Relaxed surfaces of NiCo4Pt4 (C2/m)

Miller indices refer to the conventional cell with roughly a = 4.6 Å, b = 7.9 Å, c = 6.5 Å, beta = 90.3°. A slab's termination, or an adsorbate's site, needn't be the most stable one. Unless it was free, the lattice is the bulk crystal's, which may come from another functional.

A (001) slab (8 Co, 2 Ni and 8 Pt atoms, net moment 20.5 μB), relaxed in r2SCAN:
18
Lattice="4.5747 0 0 2.2874 4.0237 0 0 0 24.7249" pbc="T T F"
Pt 0.891 1.338 7.115
Pt 3.179 2.685 7.115
Co 3.168 0 7.197
Ni 0.157 0 9.157
Co 2.45 1.232 9.155
Co 4.737 2.792 9.155
Co 1.74 0 11.192
Pt 4.02 1.327 11.208
Pt 1.733 2.697 11.208
Co 3.351 0 13.533
Pt 1.071 1.327 13.517
Pt 3.358 2.697 13.517
Ni 0.359 0 15.568
Co 2.641 1.232 15.57
Co 4.929 2.792 15.57
Co 1.923 0 17.528
Pt 4.2 1.338 17.61
Pt 1.912 2.685 17.61
